Relaxed structures from a DFT study of the perfect screw dislocation in AlAs (F-43m)

They can include metastable forms and reference structures, such as a clean host or a free molecule. Learned potentials proposed many of the starting structures, and made any amorphous part.

A clean dipole's atoms and cell (144 Al and 144 As atoms), relaxed in r2SCAN:
288
Lattice="21.2171 -19.6435 2.0081 20.6425 19.6435 -2.0084 0 0 8.0323" pbc="T T T"
As 12.373 9.397 -0.951
Al 28.644 10.263 -0.775
Al 26.32 6.989 -0.65
Al 14.695 10.188 -0.689
As 17.034 6.097 -0.614
As 26.322 9.447 -0.617
As 14.692 12.641 -0.625
As 24.004 6.162 -0.538
Al 19.35 6.932 -0.533
As 19.348 9.388 -0.538
Al 21.662 10.227 -0.512
As 21.65 12.683 -0.405
Al 17.002 13.462 -0.438
Al 23.962 13.523 -0.439
As 16.956 15.912 -0.205
As 23.909 15.977 -0.219
Al 19.254 16.761 -0.138
As 1.988 -0.406 0.171
Al 4.286 0.446 0.229
As 36.887 -0.482 0.341
Al 39.19 0.375 0.261
Al 12.543 -2.876 0.402
As 8.951 -0.385 0.409
As 4.248 2.896 0.445
As 31.259 -3.625 0.596
Al 6.558 3.72 0.611
Al 34.487 3.634 0.68
As 6.559 6.175 0.671
Al 31.253 -6.09 0.839
Al 32.148 0.373 0.809
As 34.475 6.098 0.812
As 32.159 2.832 0.896
Al 8.882 6.967 0.909
Al 11.203 10.236 1.012
As 11.23 2.832 1.113
Al 29.812 6.967 1.099
Al 10.324 -6.09 1.17
Al 11.219 0.373 1.2
As 13.545 6.098 1.196
As 29.811 9.428 1.189
Al 13.557 3.634 1.329
As 27.489 6.175 1.337
As 15.863 9.37 1.339
As 8 -6.916 1.367
As 10.329 -3.625 1.412
Al 27.488 3.72 1.398
Al 15.866 6.913 1.369
Al 25.149 10.257 1.417
As 18.22 2.83 1.54
As 20.521 6.128 1.486
Al 22.835 6.967 1.474
As 22.833 9.424 1.485
Al 18.18 10.196 1.467
As 25.141 12.715 1.535
Al 33.472 -2.876 1.607
As 29.881 -0.384 1.6
As 25.178 2.896 1.563
Al 20.531 3.672 1.584
As 18.17 12.65 1.564
Al 20.478 13.491 1.623
Al 5.567 -2.808 1.736
As 15.957 -0.482 1.668
Al 18.26 0.375 1.747
As 22.917 -0.406 1.838
Al 25.216 0.446 1.779
As 20.428 15.944 1.838
Al 22.729 16.794 1.834
As 20.715 -3.7 2.178
Al 16.068 -2.909 2.189
Al 23.016 -2.849 2.182
As 5.456 -0.379 2.215
As 40.371 -0.44 2.226
Al 0.814 0.411 2.21
Al 20.818 -15.971 2.432
Al 20.765 -6.152 2.394
As 13.767 -3.734 2.414
As 27.687 -3.638 2.356
Al 29.983 -2.77 2.428
Al 35.686 0.331 2.417
Al 7.753 0.458 2.419
As 18.507 -16.813 2.477
As 20.808 -13.515 2.531
Al 23.122 -12.677 2.543
As 23.12 -10.22 2.532
Al 18.467 -9.448 2.55
As 18.458 -6.993 2.453
As 25.428 -6.928 2.481
Al 16.153 -12.73 2.648
Al 25.437 -9.387 2.599
Al 13.807 -6.181 2.648
Al 27.747 -6.1 2.598
As 33.383 -0.539 2.642
As 35.657 2.797 2.636
As 7.732 2.906 2.634
As 16.151 -10.273 2.678
As 30.099 -10.215 2.827
As 32.424 -6.945 2.913
Al 33.307 6.935 2.863
Al 11.49 -9.408 3.005
Al 10.047 3.671 3.049
Al 30.976 3.671 2.976
As 10.054 6.132 2.964
As 11.494 -6.945 3.112
As 30.984 6.132 3.06
As 12.373 9.397 3.065
Al 12.377 6.935 3.162
Al 28.644 10.263 3.241
Al 14.695 10.188 3.327
Al 34.737 -6.181 3.377
Al 6.817 -6.099 3.427
As 12.454 -0.539 3.383
As 14.727 2.797 3.389
As 28.662 2.906 3.39
As 17.034 6.097 3.403
Al 26.32 6.989 3.366
As 26.322 9.447 3.399
As 14.692 12.641 3.392
Al 17.042 3.638 3.514
As 24.004 6.162 3.478
Al 19.35 6.932 3.483
As 19.348 9.388 3.478
Al 21.662 10.227 3.504
As 34.697 -3.734 3.611
Al 9.053 -2.77 3.598
Al 14.756 0.331 3.607
Al 28.683 0.458 3.606
As 21.702 2.864 3.612
Al 24.01 3.707 3.566
As 21.65 12.683 3.611
Al 17.002 13.462 3.578
Al 23.962 13.523 3.578
As 6.758 -3.638 3.669
Al 36.998 -2.909 3.835
As 19.442 -0.44 3.798
As 26.386 -0.379 3.81
Al 21.744 0.411 3.815
As 16.956 15.912 3.811
As 23.909 15.977 3.797
Al 19.254 16.761 3.878
As 17.243 -3.732 4.222
As 24.196 -3.666 4.236
Al 19.541 -2.882 4.154
As 1.988 -0.406 4.187
Al 4.286 0.446 4.245
Al 26.497 -2.808 4.289
Al 39.19 0.375 4.278
As 21.99 -16.779 4.421
As 21.937 -6.96 4.422
Al 12.542 -2.876 4.418
As 36.887 -0.482 4.357
As 8.951 -0.384 4.425
Al 17.33 -16.006 4.518
Al 24.298 -15.937 4.467
Al 19.638 -12.712 4.55
Al 21.949 -9.416 4.529
Al 17.29 -6.181 4.455
Al 24.249 -6.121 4.455
As 4.248 2.896 4.461
As 17.321 -13.547 4.63
As 24.291 -13.481 4.555
As 19.635 -10.255 4.554
As 26.609 -10.196 4.633
As 14.979 -7.003 4.641
As 31.259 -3.625 4.613
Al 6.558 3.72 4.627
Al 26.608 -12.654 4.667
Al 14.983 -9.456 4.706
As 28.93 -6.916 4.658
Al 34.487 3.634 4.696
As 6.559 6.175 4.687
Al 28.931 -9.381 4.792
Al 32.148 0.372 4.825
As 34.475 6.098 4.828
Al 31.253 -6.09 4.855
As 32.159 2.832 4.912
Al 8.882 6.967 4.925
As 12.66 -10.246 4.968
Al 11.203 10.236 5.028
As 11.23 2.832 5.129
Al 29.812 6.967 5.116
Al 10.324 -6.089 5.186
Al 11.219 0.373 5.216
As 13.545 6.098 5.212
As 29.811 9.428 5.206
Al 13.557 3.634 5.345
As 8 -6.916 5.383
As 10.329 -3.624 5.429
Al 27.488 3.72 5.414
As 27.489 6.175 5.354
Al 15.866 6.913 5.385
As 15.863 9.37 5.355
Al 25.149 10.257 5.433
As 20.521 6.128 5.502
Al 22.835 6.967 5.49
As 22.833 9.424 5.501
Al 18.18 10.196 5.483
Al 33.472 -2.876 5.623
As 29.881 -0.384 5.616
As 18.22 2.83 5.556
As 25.178 2.896 5.58
Al 20.531 3.672 5.601
As 18.17 12.65 5.58
As 25.141 12.715 5.551
Al 20.478 13.491 5.639
As 15.957 -0.482 5.684
Al 5.567 -2.808 5.752
Al 18.26 0.375 5.763
Al 25.216 0.446 5.795
As 22.917 -0.406 5.854
As 20.428 15.944 5.854
Al 22.729 16.795 5.85
As 20.715 -3.7 6.194
Al 16.068 -2.909 6.206
Al 23.016 -2.849 6.198
As 5.456 -0.379 6.231
As 40.372 -0.44 6.242
Al 0.814 0.411 6.226
Al 20.818 -15.971 6.448
Al 20.765 -6.152 6.41
As 13.768 -3.734 6.43
As 27.687 -3.638 6.372
Al 29.983 -2.77 6.444
Al 35.686 0.331 6.433
Al 7.753 0.458 6.435
As 18.507 -16.813 6.493
As 20.808 -13.515 6.547
As 23.12 -10.22 6.548
As 18.458 -6.993 6.469
As 25.428 -6.928 6.497
Al 23.122 -12.677 6.559
Al 18.467 -9.448 6.566
Al 25.437 -9.387 6.615
Al 27.747 -6.099 6.614
Al 16.153 -12.73 6.664
As 16.151 -10.273 6.694
Al 13.807 -6.181 6.664
As 33.384 -0.539 6.658
As 35.657 2.797 6.652
As 7.732 2.906 6.65
As 30.099 -10.215 6.843
As 32.424 -6.945 6.929
Al 33.307 6.935 6.879
Al 11.49 -9.408 7.021
Al 30.976 3.671 6.992
As 10.054 6.132 6.98
As 11.494 -6.945 7.128
Al 10.047 3.671 7.065
As 30.984 6.132 7.076
Al 12.377 6.935 7.178
Al 34.736 -6.181 7.393
Al 6.817 -6.099 7.443
As 12.454 -0.539 7.399
As 14.727 2.797 7.405
As 28.662 2.906 7.406
Al 17.042 3.638 7.531
As 34.697 -3.734 7.627
Al 9.054 -2.77 7.613
Al 14.756 0.331 7.623
Al 28.683 0.458 7.622
As 21.702 2.864 7.628
Al 24.01 3.707 7.582
As 6.758 -3.638 7.685
As 19.442 -0.44 7.814
As 26.386 -0.379 7.826
Al 21.744 0.411 7.831
Al 36.998 -2.909 7.851
As 17.244 -3.732 8.238
Al 19.541 -2.882 8.17
As 24.196 -3.666 8.252
Al 26.497 -2.808 8.305
As 21.99 -16.779 8.437
As 21.937 -6.96 8.438
Al 17.33 -16.006 8.535
Al 24.298 -15.937 8.483
Al 21.949 -9.416 8.545
Al 17.29 -6.181 8.471
Al 24.249 -6.121 8.471
As 17.321 -13.546 8.647
As 24.291 -13.481 8.571
Al 19.638 -12.712 8.566
As 19.635 -10.255 8.571
As 26.609 -10.196 8.649
Al 26.608 -12.654 8.683
Al 14.983 -9.456 8.722
As 14.979 -7.003 8.658
As 28.93 -6.916 8.674
Al 28.931 -9.381 8.808
As 12.66 -10.246 8.984

A clean dipole's atoms and cell (144 Al and 144 As atoms), relaxed in r2SCAN:
288
Lattice="21.2865 -19.6784 2.0079 20.67 19.6784 -2.008 0 0 8.0323" pbc="T T T"
Al 30.139 10.243 -0.974
As 13.854 9.352 -0.753
As 27.805 9.477 -0.758
Al 13.85 6.895 -0.675
As 25.492 6.188 -0.569
Al 16.17 10.188 -0.602
Al 23.149 10.272 -0.575
As 16.169 12.647 -0.568
Al 25.458 13.574 -0.601
As 18.527 6.13 -0.51
Al 20.841 6.972 -0.492
As 20.831 9.431 -0.535
As 23.14 12.732 -0.511
Al 18.481 13.49 -0.478
Al 18.558 3.674 -0.363
As 18.458 15.947 -0.327
Al 20.761 16.802 -0.299
Al 40.786 0.402 0.026
As 20.677 19.253 -0.024
Al 5.782 0.481 0.103
Al 30.03 0.574 0.234
As 25.741 -3.657 0.393
Al 14.144 -2.959 0.389
As 5.694 2.924 0.393
Al 36.016 3.612 0.436
Al 28.056 -2.81 0.484
As 33.701 2.739 0.608
Al 8.007 3.715 0.641
As 11.874 -3.884 0.709
As 8.009 6.179 0.745
As 30.447 -6.95 0.837
Al 11.829 -6.3 0.783
Al 31.321 6.956 0.9
As 10.342 9.408 0.984
As 31.324 9.42 0.988
As 9.474 -6.974 1.131
Al 10.338 6.942 1.074
Al 32.762 -6.158 1.195
As 28.974 6.253 1.214
Al 12.676 10.183 1.211
As 32.74 -3.669 1.286
As 12.736 2.789 1.335
Al 28.986 3.82 1.288
Al 26.643 10.294 1.288
As 15.031 6.095 1.374
Al 24.327 7.005 1.446
As 17.341 9.388 1.422
As 24.322 9.465 1.419
As 26.644 12.759 1.365
Al 14.994 13.465 1.426
Al 7.065 -2.773 1.512
Al 15.047 3.635 1.523
As 22.012 6.163 1.523
Al 17.349 6.929 1.477
Al 19.657 10.229 1.474
As 19.646 12.687 1.526
Al 21.96 13.531 1.521
As 4.758 -3.641 1.583
Al 35.074 -2.926 1.583
As 26.693 2.909 1.577
As 10.735 -0.586 1.668
As 19.728 2.853 1.679
Al 22.035 3.705 1.667
As 21.926 15.986 1.683
As 34.933 -0.479 1.912
Al 12.965 0.374 1.92
Al 26.657 0.442 1.904
As 17.525 -0.455 2.025
As 24.379 -0.396 1.987
Al 2.288 0.441 2.011
Al 19.819 0.403 1.974
Al 37.268 0.37 2.013
As 6.951 -0.342 2.083
As 20.037 -16.824 2.304
Al 22.345 -15.97 2.316
As 22.233 -3.693 2.297
Al 17.597 -2.908 2.285
Al 24.539 -2.836 2.34
As 15.292 -3.753 2.417
As 37.205 2.813 2.4
Al 4.537 3.734 2.415
As 22.318 -13.513 2.457
Al 17.651 -12.757 2.502
Al 24.633 -12.676 2.533
Al 19.963 -9.453 2.505
As 19.954 -6.994 2.454
Al 22.267 -6.149 2.459
As 15.331 -13.601 2.602
As 17.646 -10.296 2.557
As 24.63 -10.214 2.561
As 26.951 -6.911 2.616
Al 15.303 -6.211 2.553
As 29.302 -3.625 2.612
Al 10.624 -2.928 2.632
Al 26.947 -9.373 2.695
As 9.189 3.022 2.725
Al 32.511 3.636 2.735
Al 12.986 -9.489 2.769
As 12.99 -7.035 2.79
Al 29.281 -6.101 2.793
As 32.51 6.104 2.841
Al 9.07 0.602 3.017
Al 30.048 0.6 2.97
Al 30.144 10.259 3.043
As 11.531 6.11 3.146
As 33.967 -7.04 3.197
Al 8.303 -6.104 3.194
As 30.167 3.02 3.262
Al 11.534 3.64 3.252
Al 13.853 6.921 3.343
Al 27.81 7.019 3.269
As 13.843 9.385 3.266
As 27.813 9.478 3.27
As 8.323 -3.626 3.375
Al 31.602 -2.927 3.354
As 25.494 6.194 3.448
Al 16.166 10.2 3.413
Al 23.146 10.265 3.442
As 16.159 12.66 3.448
Al 25.455 13.564 3.41
As 18.52 6.118 3.506
Al 20.836 6.964 3.523
As 20.829 9.424 3.48
As 23.139 12.724 3.504
Al 18.474 13.498 3.54
As 36.27 -3.755 3.57
Al 3.561 -2.834 3.647
As 16.229 2.809 3.587
Al 25.516 3.736 3.572
Al 38.574 -2.908 3.702
As 23.209 2.893 3.691
Al 18.544 3.659 3.655
As 18.443 15.957 3.693
Al 20.75 16.809 3.722
As 27.928 -0.343 3.905
As 38.502 -0.455 3.961
As 3.401 -0.394 4
As 20.985 -0.424 4.003
Al 16.29 0.367 3.975
Al 23.267 0.442 3.976
Al 40.797 0.403 4.013
As 20.652 19.26 4.003
As 13.955 -0.48 4.076
Al 5.679 0.443 4.083
Al 33.943 0.374 4.068
As 23.516 -16.787 4.303
Al 18.852 -16.017 4.34
As 18.767 -3.73 4.306
Al 21.07 -2.875 4.278
As 31.713 -0.585 4.319
As 25.735 -3.641 4.405
Al 14.096 -2.927 4.404
As 5.715 2.909 4.41
As 18.828 -13.558 4.49
As 25.8 -13.488 4.547
Al 21.144 -12.711 4.473
As 21.137 -10.251 4.515
As 16.479 -7.029 4.546
As 23.447 -6.948 4.49
Al 18.79 -6.186 4.457
Al 28.043 -2.774 4.476
Al 36.026 3.636 4.468
Al 16.481 -9.487 4.581
Al 23.455 -9.409 4.553
Al 25.765 -6.103 4.583
Al 14.166 -12.777 4.652
Al 28.116 -12.666 4.726
As 14.167 -10.322 4.731
As 28.116 -10.21 4.725
As 11.761 -3.67 4.701
As 33.714 2.789 4.653
Al 8.007 3.82 4.701
Al 11.784 -6.159 4.793
As 7.995 6.254 4.775
As 30.452 -6.974 4.855
Al 31.316 6.942 4.91
Al 30.446 -9.435 4.951
As 10.345 9.42 5.003
As 31.32 9.408 4.999
Al 10.342 6.956 5.091
As 9.469 -6.949 5.152
Al 32.807 -6.301 5.203
As 28.987 6.179 5.241
As 32.851 -3.885 5.277
Al 28.985 3.715 5.346
Al 12.675 10.19 5.257
Al 26.633 10.297 5.302
As 12.723 2.74 5.378
As 15.024 6.078 5.386
As 17.339 9.385 5.433
As 24.318 9.459 5.436
As 26.629 12.754 5.384
Al 7.077 -2.811 5.502
Al 15.039 3.612 5.547
As 22.008 6.163 5.539
Al 17.343 6.923 5.491
Al 24.323 6.999 5.463
Al 19.657 10.228 5.487
As 19.65 12.688 5.536
Al 14.993 13.46 5.457
Al 21.965 13.535 5.533
As 4.762 -3.657 5.593
Al 35.122 -2.959 5.598
As 26.672 2.924 5.594
As 19.729 2.853 5.692
Al 22.036 3.707 5.679
As 21.937 15.994 5.691
Al 9.051 0.573 5.753
Al 26.76 0.482 5.884
As 17.521 -0.463 5.98
As 35.18 -0.509 5.951
As 24.458 -0.379 6
Al 19.807 0.401 5.962
Al 37.422 0.377 6.033
As 6.837 -0.398 6.05
Al 12.874 0.338 6.141
Al 2.281 0.44 6.055
As 20.036 -16.826 6.315
Al 22.343 -15.975 6.328
As 22.246 -3.684 6.32
Al 17.586 -2.912 6.286
As 15.283 -3.765 6.401
Al 24.553 -2.824 6.362
As 37.233 2.814 6.413
Al 4.533 3.733 6.411
As 22.318 -13.517 6.471
Al 17.657 -12.747 6.521
Al 24.633 -12.677 6.549
Al 19.967 -9.447 6.524
As 19.959 -6.987 6.475
Al 22.274 -6.142 6.478
As 15.34 -13.583 6.629
As 17.65 -10.287 6.578
As 24.626 -10.218 6.575
As 26.939 -6.933 6.626
Al 15.3 -6.221 6.555
As 29.26 -3.655 6.599
Al 26.946 -9.393 6.706
As 12.981 -7.038 6.745
As 9.18 2.89 6.695
Al 12.981 -9.495 6.754
Al 29.263 -6.119 6.797
Al 32.475 3.637 6.777
Al 10.624 -3.022 6.852
As 31.706 -0.593 6.915
As 32.495 6.106 6.862
As 10.728 -0.593 7.104
Al 8.285 -6.117 7.223
Al 31.602 -3.024 7.167
Al 11.496 3.634 7.243
As 11.518 6.101 7.157
As 33.961 -7.033 7.274
As 30.159 2.893 7.325
Al 27.802 7.025 7.26
As 8.283 -3.654 7.42
As 36.262 -3.764 7.619
As 16.253 2.818 7.607
Al 25.511 3.73 7.609
Al 38.565 -2.911 7.734
Al 3.575 -2.825 7.658
As 23.201 2.891 7.707
Al 33.852 0.338 7.878
As 38.499 -0.462 8.04
As 3.48 -0.38 8.019
As 20.96 -0.42 8.008
As 27.816 -0.397 7.969
Al 16.443 0.379 7.986
Al 23.259 0.438 7.965
As 14.202 -0.508 8.068
As 23.51 -16.786 8.321
As 18.751 -3.724 8.318
Al 21.057 -2.871 8.29
Al 18.866 -16.006 8.358
As 18.836 -13.551 8.505
Al 21.149 -12.709 8.487
As 21.14 -10.251 8.531
As 23.448 -6.953 8.507
Al 18.781 -6.182 8.472
As 25.802 -13.486 8.564
Al 16.472 -9.481 8.598
Al 23.456 -9.411 8.57
As 16.465 -7.021 8.564
Al 25.765 -6.115 8.598
Al 14.153 -12.764 8.671
As 14.148 -10.298 8.747
Al 28.113 -12.646 8.769
As 28.118 -10.191 8.753
Al 30.453 -9.42 8.971

A clean dipole's atoms and cell (144 Al and 144 As atoms), relaxed in r2SCAN:
288
Lattice="21.3244 -19.6659 1.865 20.5868 19.6659 -2.237 0 0 8.0323" pbc="T T T"
Al 30.094 10.242 -1.331
As 27.763 9.478 -1.085
Al 23.086 10.293 -0.853
Al 25.405 13.57 -0.889
Al 13.829 6.874 -0.791
Al 20.783 6.978 -0.751
As 13.825 9.327 -0.845
As 20.776 9.439 -0.768
Al 16.132 10.181 -0.761
As 23.08 12.751 -0.765
As 18.473 6.126 -0.714
As 16.124 12.64 -0.715
Al 18.43 13.492 -0.675
As 18.397 15.949 -0.515
Al 20.691 16.815 -0.507
Al 40.758 0.417 -0.292
As 20.61 19.26 -0.19
As 3.461 -0.378 0.097
Al 35.939 3.611 0.079
As 33.612 2.729 0.235
As 11.786 -3.756 0.291
As 25.856 -3.58 0.257
Al 5.756 0.451 0.312
Al 25.818 -6.066 0.444
Al 31.259 6.934 0.53
Al 26.526 0.668 0.6
As 5.701 2.897 0.551
As 31.272 9.398 0.624
Al 28.226 -2.863 0.748
Al 30.477 -9.477 0.831
As 30.461 -7.015 0.805
As 28.933 6.195 0.838
Al 28.897 3.743 0.865
As 8.007 6.113 0.886
As 9.515 -6.96 1.006
Al 32.771 -6.191 0.996
As 28.715 -0.444 1.008
Al 8.018 3.652 0.956
As 10.322 9.355 1
Al 26.587 10.299 0.964
As 32.74 -3.698 1.07
Al 10.336 6.895 1.066
Al 24.246 7.054 1.131
As 24.257 9.506 1.135
Al 12.648 10.149 1.128
As 26.592 12.761 1.069
As 26.583 3.048 1.169
As 14.994 6.074 1.244
Al 35.064 -2.931 1.3
As 10.45 -0.561 1.271
As 12.702 2.77 1.27
As 21.948 6.176 1.254
Al 17.306 6.923 1.286
As 17.296 9.384 1.254
Al 19.608 10.233 1.253
As 19.595 12.693 1.321
Al 14.951 13.451 1.286
Al 21.903 13.549 1.276
As 19.661 2.86 1.432
Al 15.016 3.614 1.366
Al 21.966 3.713 1.354
Al 7.061 -2.781 1.493
Al 12.754 0.303 1.481
As 21.858 16.003 1.465
As 4.76 -3.636 1.569
As 34.908 -0.479 1.553
As 17.414 -0.463 1.655
As 24.486 -0.34 1.658
Al 19.703 0.405 1.668
Al 37.238 0.378 1.668
Al 17.568 -2.903 2.018
As 37.141 2.817 2.043
As 15.268 -3.758 2.09
As 22.28 -3.651 2.108
Al 2.308 0.451 2.131
As 20.06 -16.801 2.204
Al 22.368 -15.954 2.249
Al 24.594 -2.767 2.158
As 19.985 -6.969 2.269
Al 15.317 -6.208 2.315
Al 22.301 -6.112 2.304
Al 10.556 -2.9 2.298
As 6.949 -0.396 2.318
As 22.341 -13.5 2.358
Al 17.668 -12.741 2.368
As 17.67 -10.281 2.392
Al 19.988 -9.429 2.358
Al 32.401 3.564 2.374
As 15.346 -13.594 2.461
Al 24.66 -12.677 2.464
As 24.649 -10.218 2.451
As 13.005 -7.03 2.513
As 26.964 -6.948 2.504
Al 4.526 3.716 2.547
As 32.426 6.048 2.474
Al 13.007 -9.485 2.57
Al 26.972 -9.415 2.603
Al 30.09 10.24 2.685
Al 29.294 -6.201 2.793
As 29.31 -3.744 2.822
As 30.043 2.865 2.845
Al 27.743 7.009 2.884
As 27.758 9.468 2.929
As 33.97 -7.063 2.983
As 9.201 2.813 3.033
Al 8.337 -6.103 3.084
Al 9.216 0.352 3.107
Al 29.641 0.443 3.117
As 11.504 6.07 3.11
As 25.415 6.234 3.108
Al 25.407 13.57 3.127
Al 31.639 -3.019 3.17
Al 11.532 3.605 3.23
Al 25.397 3.779 3.193
Al 13.822 6.896 3.224
As 13.807 9.359 3.171
As 20.779 9.434 3.25
Al 23.084 10.301 3.164
As 36.256 -3.755 3.279
As 8.341 -3.638 3.32
As 18.474 6.124 3.305
Al 20.785 6.971 3.269
Al 16.124 10.191 3.254
As 16.11 12.651 3.3
As 23.082 12.755 3.252
Al 18.42 13.5 3.341
Al 38.552 -2.896 3.373
As 16.194 2.808 3.404
As 23.114 2.912 3.377
Al 18.501 3.665 3.425
As 18.379 15.957 3.503
Al 20.679 16.818 3.511
As 13.949 -0.51 3.557
As 38.466 -0.444 3.622
Al 16.248 0.353 3.623
Al 23.214 0.462 3.584
Al 3.573 -2.808 3.651
As 20.914 -0.406 3.683
Al 33.932 0.372 3.703
Al 40.754 0.42 3.691
As 20.576 19.264 3.823
As 31.731 -0.643 3.97
As 18.762 -3.712 4.057
Al 14.087 -2.937 4.075
Al 21.069 -2.846 4.064
As 3.461 -0.379 4.122
Al 35.965 3.636 4.107
As 23.54 -16.768 4.248
Al 18.873 -15.995 4.233
As 16.491 -7.02 4.325
As 23.476 -6.929 4.345
Al 18.803 -6.168 4.259
As 11.784 -3.758 4.309
As 25.799 -3.612 4.271
Al 5.756 0.45 4.333
As 33.654 2.771 4.283
As 18.849 -13.54 4.36
Al 21.167 -12.693 4.365
As 21.162 -10.234 4.374
Al 16.494 -9.479 4.408
Al 23.482 -9.393 4.436
As 25.829 -13.497 4.49
Al 14.164 -12.783 4.505
Al 11.827 -6.207 4.54
Al 25.797 -6.086 4.46
Al 31.249 6.924 4.541
As 14.175 -10.318 4.551
As 28.139 -10.259 4.65
As 5.701 2.897 4.568
As 31.268 9.39 4.637
Al 28.156 -12.72 4.717
Al 30.471 -9.498 4.846
As 30.473 -7.046 4.82
Al 28.124 -2.86 4.766
As 28.238 -0.396 4.949
Al 28.859 3.736 4.899
As 8.007 6.113 4.904
As 28.914 6.188 4.855
As 9.512 -6.962 5.022
Al 32.825 -6.351 5.01
Al 8.018 3.651 4.973
As 10.321 9.355 5.022
Al 26.588 10.298 4.979
As 32.875 -3.939 5.079
Al 10.336 6.895 5.087
Al 24.25 7.051 5.13
As 24.258 9.504 5.144
As 26.592 12.76 5.085
As 26.532 3.005 5.184
Al 12.647 10.146 5.18
Al 35.123 -2.968 5.315
As 10.447 -0.561 5.286
As 12.7 2.77 5.284
As 14.992 6.076 5.251
As 21.953 6.171 5.274
Al 17.304 6.925 5.3
As 17.295 9.386 5.263
Al 19.607 10.235 5.264
As 19.595 12.695 5.33
Al 14.95 13.444 5.319
Al 21.904 13.55 5.29
Al 15.014 3.615 5.376
Al 21.976 3.707 5.399
Al 7.063 -2.782 5.508
Al 12.749 0.303 5.497
As 19.67 2.859 5.454
As 21.859 16.005 5.476
As 4.763 -3.636 5.585
As 35.16 -0.51 5.6
As 17.444 -0.458 5.667
As 24.226 -0.423 5.655
Al 19.746 0.404 5.671
Al 37.396 0.386 5.696
Al 17.574 -2.901 6.032
Al 26.341 0.693 6.032
As 15.273 -3.756 6.105
As 22.25 -3.676 6.133
Al 2.286 0.449 6.147
As 37.168 2.821 6.062
As 20.056 -16.8 6.216
Al 24.559 -2.811 6.189
Al 22.365 -15.954 6.263
As 19.976 -6.977 6.287
Al 15.318 -6.208 6.33
Al 22.29 -6.128 6.324
Al 10.555 -2.899 6.315
As 6.953 -0.397 6.335
As 22.339 -13.5 6.374
Al 17.675 -12.734 6.385
As 17.671 -10.278 6.409
Al 19.987 -9.432 6.375
Al 32.376 3.582 6.379
As 15.357 -13.576 6.481
Al 24.658 -12.678 6.481
As 24.646 -10.22 6.467
As 13.005 -7.032 6.528
As 26.959 -6.955 6.515
As 31.737 -0.643 6.493
As 32.417 6.058 6.49
Al 13.004 -9.489 6.584
Al 26.969 -9.419 6.62
Al 4.524 3.715 6.563
Al 29.29 -6.216 6.789
As 29.296 -3.766 6.781
As 30.024 2.835 6.842
Al 29.569 0.383 6.877
Al 27.748 7.021 6.905
Al 31.634 -3.061 6.963
As 9.202 2.811 7.049
As 33.966 -7.066 7.07
Al 8.336 -6.103 7.101
Al 9.217 0.35 7.125
As 11.505 6.063 7.127
As 25.408 6.292 7.129
Al 11.532 3.601 7.247
Al 25.425 3.857 7.214
As 36.25 -3.765 7.334
As 8.341 -3.638 7.338
Al 38.545 -2.901 7.407
As 16.188 2.812 7.417
As 23.155 2.89 7.406
Al 18.494 3.665 7.439
Al 33.835 0.349 7.515
As 13.952 -0.508 7.568
Al 16.252 0.355 7.629
Al 3.575 -2.807 7.664
As 38.475 -0.452 7.703
As 20.874 -0.415 7.739
Al 23.171 0.414 7.683
As 18.752 -3.719 8.076
Al 14.09 -2.935 8.09
Al 21.055 -2.854 8.09
As 23.535 -16.769 8.263
Al 18.887 -15.982 8.254
As 16.487 -7.023 8.342
Al 18.798 -6.173 8.278
As 18.858 -13.529 8.378
Al 21.174 -12.685 8.383
As 21.169 -10.225 8.391
Al 16.492 -9.481 8.425
As 23.493 -6.916 8.361
As 25.83 -13.496 8.505
Al 14.16 -12.781 8.521
Al 23.489 -9.383 8.454
As 14.172 -10.318 8.568
Al 11.829 -6.205 8.555
Al 28.158 -12.715 8.733
As 28.145 -10.251 8.666
